Relaxed structures from a DFT study of Al substituting for Si at the (114)[1-10] symmetric tilt grain boundary in C11b WSi2

They can include metastable forms and reference structures, such as a clean host or a free molecule. Learned potentials proposed many of the starting structures, and made any amorphous part.

A slab (AlSi95W48), relaxed in r2SCAN with the first 24 atoms held:
144
Lattice="6.8128 -5.9878 0 6.8128 5.9878 0 0 0 37.21" pbc="T T F"
Si 1.984 0.124 16.901
Si 6.526 0.124 16.901
Si 11.068 0.124 16.901
Si 6.538 -2.527 17.208
Si 4.267 3.461 17.208
Si 8.809 3.461 17.208
W 6.48 -5.102 17.763
W 4.209 0.886 17.763
W 8.751 0.886 17.763
Si 4.564 -1.54 18.155
Si 9.106 -1.54 18.155
Si 6.835 4.448 18.155
Si 7.688 -3.392 19.041
Si 5.416 2.596 19.041
Si 9.958 2.596 19.041
W 2.389 -0.975 19.374
W 6.931 -0.975 19.374
W 11.473 -0.975 19.374
Si 2.749 1.519 19.88
Si 7.291 1.519 19.88
Si 11.833 1.519 19.88
Si 4.812 -1.76 20.519
Si 9.355 -1.76 20.519
Si 7.083 4.228 20.519
Si 6.554 -5.511 6.497
Si 4.283 0.476 6.497
Si 8.825 0.476 6.497
W 2.011 0.801 7.522
W 6.553 0.801 7.521
W 11.095 0.801 7.521
Si 1.989 -1.67 7.926
Si 6.531 -1.67 7.926
Si 11.073 -1.67 7.926
Si 6.547 -4.019 8.268
Si 4.276 1.97 8.268
Si 8.818 1.97 8.268
W 4.268 -0.77 8.922
W 8.81 -0.77 8.922
W 6.54 5.218 8.922
Si 4.272 -3.314 9.293
Si 8.814 -3.314 9.294
Si 6.543 2.674 9.293
Si 1.999 0.068 9.887
Si 6.541 0.068 9.887
Si 11.083 0.068 9.887
W 6.542 -2.485 10.414
W 4.271 3.503 10.414
W 8.813 3.503 10.414
Si 6.541 -5.044 10.833
Si 4.27 0.944 10.833
Si 8.812 0.944 10.833
Si 4.27 -1.641 11.351
Si 8.812 -1.641 11.351
Si 6.541 4.347 11.351
W 8.813 -4.192 11.864
W 6.542 1.796 11.864
W 11.084 1.796 11.864
Si 1.999 -0.769 12.36
Si 6.541 -0.769 12.36
Si 11.083 -0.769 12.36
Si 6.542 -3.347 12.845
Si 4.271 2.64 12.845
Si 8.813 2.641 12.845
W 4.27 0.079 13.333
W 8.812 0.079 13.333
W 13.354 0.079 13.333
Si 4.269 -2.494 13.857
Si 8.811 -2.494 13.857
Si 6.54 3.493 13.857
Si 2.001 0.923 14.329
Si 6.542 0.923 14.329
Si 11.084 0.923 14.329
W 1.998 -1.629 14.84
W 6.54 -1.629 14.84
W 11.082 -1.629 14.84
Si 6.549 -4.224 15.323
Si 4.278 1.764 15.323
Si 8.82 1.764 15.323
Si 4.258 -0.766 15.773
Si 8.8 -0.766 15.773
Si 6.529 5.222 15.773
W 4.295 -3.345 16.298
W 8.837 -3.345 16.298
W 6.566 2.643 16.298
W 7.211 -5.22 20.922
W 4.939 0.768 20.922
W 9.482 0.768 20.922
Si 7.104 -2.659 21.409
Si 4.833 3.326 21.408
Si 9.375 3.327 21.407
Si 2.624 -0.078 21.88
Si 7.165 -0.077 21.883
Si 11.707 -0.078 21.88
W 4.871 -3.505 22.366
W 9.413 -3.505 22.367
W 7.142 2.482 22.365
Si 4.888 -0.916 22.923
Si 9.431 -0.916 22.923
Si 7.159 5.072 22.921
Si 7.147 -4.355 23.364
Si 4.877 1.631 23.366
Si 9.418 1.631 23.366
W 2.62 -1.789 23.857
W 7.161 -1.787 23.861
W 4.89 4.199 23.857
Si 2.612 0.769 24.372
Si 7.153 0.771 24.378
Si 11.695 0.769 24.371
Si 7.158 3.346 24.847
Si 4.886 -2.642 24.851
Si 9.429 -2.642 24.851
W 0.344 -0.064 25.348
W 4.883 -0.071 25.353
W 9.43 -0.071 25.353
Si 7.157 -3.501 25.86
Si 4.887 2.484 25.864
Si 9.427 2.484 25.864
Si 2.618 -0.923 26.38
Si 7.156 -0.901 26.403
Si 11.695 -0.923 26.38
W 2.623 1.636 26.796
W 11.694 1.636 26.796
W 7.158 1.668 26.789
Si 4.899 -1.796 27.338
Si 9.415 -1.796 27.337
Si 7.157 4.2 27.327
Si 7.157 -5.176 27.911
Si 4.898 0.801 27.936
Si 9.418 0.801 27.935
W 7.156 -2.661 28.286
W 4.877 3.36 28.289
W 9.435 3.359 28.288
Si 2.624 0.08 28.934
Si 11.695 0.08 28.935
Al 7.16 0.113 28.967
Si 4.883 -3.561 29.276
Si 9.421 -3.561 29.276
Si 7.153 2.522 29.305
W 4.853 -1.123 29.727
W 9.473 -1.123 29.726
W 7.162 4.957 29.689
Si 7.164 -1.47 30.712
Si 2.594 -1.371 30.745
Si 11.732 -1.373 30.744

A slab (AlSi95W48), relaxed in r2SCAN with the first 24 atoms held:
144
Lattice="6.8128 -5.9878 0 6.8128 5.9878 0 0 0 37.21" pbc="T T F"
Si 1.984 0.124 16.901
Si 6.526 0.124 16.901
Si 11.068 0.124 16.901
Si 6.538 -2.527 17.208
Si 4.267 3.461 17.208
Si 8.809 3.461 17.208
W 6.48 -5.102 17.763
W 4.209 0.886 17.763
W 8.751 0.886 17.763
Si 4.564 -1.54 18.155
Si 9.106 -1.54 18.155
Si 6.835 4.448 18.155
Si 7.688 -3.392 19.041
Si 5.416 2.596 19.041
Si 9.958 2.596 19.041
W 2.389 -0.975 19.374
W 6.931 -0.975 19.374
W 11.473 -0.975 19.374
Si 2.749 1.519 19.88
Si 7.291 1.519 19.88
Si 11.833 1.519 19.88
Si 4.812 -1.76 20.519
Si 9.355 -1.76 20.519
Si 7.083 4.228 20.519
Si 6.539 -5.479 6.464
Si 4.298 0.511 6.464
Si 8.825 0.471 6.498
W 2.012 0.815 7.452
W 6.557 0.794 7.517
W 11.092 0.795 7.517
Si 6.547 -1.694 7.927
Si 11.057 -1.693 7.927
Si 1.991 -1.622 7.952
Si 8.818 1.999 8.238
Si 6.56 -4.072 8.302
Si 4.263 1.914 8.305
W 4.32 -0.787 8.885
W 8.811 -0.788 8.913
W 6.488 5.201 8.884
Si 4.27 -3.325 9.285
Si 8.814 -3.326 9.287
Si 6.545 2.663 9.285
Al 1.999 0.079 9.901
Si 6.547 0.064 9.886
Si 11.076 0.065 9.886
W 6.54 -2.486 10.407
W 4.273 3.502 10.407
W 8.813 3.45 10.41
Si 6.542 -5.049 10.833
Si 4.269 0.939 10.833
Si 8.812 0.938 10.828
Si 4.255 -1.635 11.33
Si 6.557 4.353 11.33
Si 8.812 -1.642 11.351
W 8.813 -4.172 11.89
W 6.537 1.793 11.862
W 11.088 1.793 11.862
Si 1.999 -0.766 12.355
Si 6.539 -0.772 12.358
Si 11.086 -0.772 12.358
Si 6.538 -3.347 12.846
Si 4.274 2.641 12.846
Si 8.813 2.639 12.845
W 4.274 0.076 13.336
W 8.812 0.079 13.331
W 13.35 0.076 13.336
Si 4.269 -2.494 13.853
Si 8.811 -2.495 13.861
Si 6.54 3.493 13.853
Si 2.001 0.922 14.331
Si 6.543 0.922 14.328
Si 11.084 0.922 14.329
W 1.998 -1.63 14.839
W 6.54 -1.629 14.842
W 11.082 -1.629 14.842
Si 6.549 -4.224 15.322
Si 4.278 1.763 15.322
Si 8.82 1.763 15.322
Si 4.258 -0.767 15.772
Si 8.8 -0.766 15.772
Si 6.528 5.221 15.772
W 4.295 -3.345 16.299
W 8.837 -3.346 16.303
W 6.567 2.643 16.299
W 7.21 -5.22 20.923
W 4.939 0.768 20.923
W 9.481 0.768 20.923
Si 7.104 -2.66 21.407
Si 4.833 3.327 21.408
Si 9.375 3.327 21.407
Si 2.624 -0.077 21.88
Si 7.166 -0.078 21.88
Si 11.708 -0.077 21.88
W 4.871 -3.505 22.367
W 9.413 -3.505 22.367
W 7.142 2.483 22.367
Si 4.888 -0.915 22.922
Si 9.43 -0.915 22.922
Si 7.159 5.073 22.922
Si 7.147 -4.355 23.365
Si 4.876 1.633 23.365
Si 9.418 1.633 23.365
W 2.619 -1.788 23.859
W 7.161 -1.788 23.859
W 4.89 4.2 23.859
Si 2.611 0.771 24.374
Si 7.153 0.771 24.374
Si 11.695 0.771 24.374
Si 4.886 -2.641 24.848
Si 9.428 -2.641 24.848
Si 7.157 3.347 24.848
W 0.343 -0.067 25.353
W 4.885 -0.067 25.353
W 9.427 -0.067 25.353
Si 7.156 -3.502 25.863
Si 4.886 2.486 25.863
Si 9.427 2.486 25.863
Si 2.614 -0.918 26.382
Si 7.156 -0.918 26.382
Si 11.698 -0.918 26.382
W 2.616 1.642 26.795
W 7.158 1.642 26.795
W 11.7 1.642 26.795
Si 4.886 -1.793 27.327
Si 9.428 -1.793 27.327
Si 7.157 4.194 27.327
Si 7.157 -5.173 27.925
Si 4.886 0.815 27.925
Si 9.428 0.815 27.925
W 7.156 -2.631 28.288
W 4.885 3.357 28.288
W 9.427 3.357 28.288
Si 2.616 0.111 28.946
Si 7.158 0.11 28.946
Si 11.7 0.11 28.946
Si 4.884 -3.529 29.288
Si 9.425 -3.529 29.288
Si 7.154 2.459 29.288
W 4.89 -1.058 29.691
W 9.432 -1.058 29.691
W 7.161 4.93 29.691
Si 2.62 -1.387 30.715
Si 7.162 -1.387 30.715
Si 11.703 -1.387 30.715
